Relaxed structures: R-3m Bi(0001) on Im-3m W(100)

3 cells of Bi(0001) on 5 of W(100), with [1-210] along [01-1]; the film is strained by −1.2% and −5.0% in the plane and +4.9% along its normal. The learned potential PET-MAD placed the film on the substrate, for up to three pairs of terminations. DFT then relaxed up to 6 Å on each side of the interface, with the rest of the substrate held and the rest of the film rigid, and the same atoms of each slab alone.

The interface (Bi18W40), relaxed in r2SCAN+rVV10:
58
Lattice="3.1589 3.1589 0 -9.4765 6.3177 0 0 0 38.4" pbc="T T F"
W -1.573 1.579 7.56
W -4.732 4.738 7.56
W -1.573 4.738 7.56
W -7.891 7.897 7.56
W -4.732 7.897 7.56
W -3.156 3.159 8.955
W 0.002 3.159 8.955
W -9.474 6.318 8.955
W -6.315 6.318 8.955
W -3.156 6.318 8.955
W -1.579 1.579 10.605
W 1.58 1.579 10.605
W -4.738 4.738 10.605
W -1.579 4.738 10.605
W -4.738 7.897 10.605
W 0 0 12.149
W -3.159 3.159 12.149
W 0 3.159 12.149
W -6.318 6.318 12.149
W -3.159 6.318 12.149
W -1.576 1.576 13.748
W -1.579 4.738 13.744
W -4.741 4.74 13.753
W -7.894 7.894 13.758
W -4.738 7.896 13.76
W -3.159 3.158 15.283
W 0.001 3.157 15.295
W -6.319 6.319 15.311
W -3.162 6.321 15.302
W -6.315 9.474 15.308
W -1.573 1.572 16.896
W -4.749 4.747 16.907
W -1.574 4.731 16.891
W -7.893 7.893 16.93
W -4.735 7.893 16.944
W -3.202 3.202 18.319
W -0.015 0.014 18.403
W 0.014 3.143 18.392
W -6.312 6.313 18.445
W -3.137 6.293 18.404
Bi 1.518 1.646 20.388
Bi -1.929 1.925 20.406
Bi -4.47 4.457 20.508
Bi -4.644 7.804 20.456
Bi -1.601 4.781 22.66
Bi -0.566 0.583 22.872
Bi 0.105 3.081 24.799
Bi -3.974 3.995 24.824
Bi -5.084 8.285 24.995
Bi -2.268 2.299 26.672
Bi -3.321 6.511 26.672
Bi -7.532 7.564 26.672
Bi -0.463 0.503 29.305
Bi -1.515 4.715 29.305
Bi -5.727 5.768 29.305
Bi 0.264 2.935 30.974
Bi -3.948 3.988 30.974
Bi -5.001 8.2 30.974

The strained slab of R-3m Bi(0001) alone (Bi18), relaxed in r2SCAN+rVV10:
18
Lattice="3.1589 3.1589 0 -9.4765 6.3177 0 0 0 24" pbc="T T F"
Bi -2.27 2.313 6.864
Bi -3.323 6.526 6.866
Bi -7.534 7.579 6.864
Bi -0.49 0.535 8.539
Bi -1.543 4.747 8.539
Bi -5.754 5.8 8.54
Bi 0.257 2.937 11.173
Bi -3.954 3.989 11.172
Bi -5.006 8.202 11.174
Bi -2.173 2.209 12.834
Bi -3.226 6.421 12.834
Bi -7.437 7.474 12.834
Bi -0.368 0.412 15.466
Bi -1.42 4.624 15.466
Bi -5.632 5.677 15.466
Bi 0.359 2.844 17.136
Bi -3.853 3.897 17.136
Bi -4.906 8.109 17.136
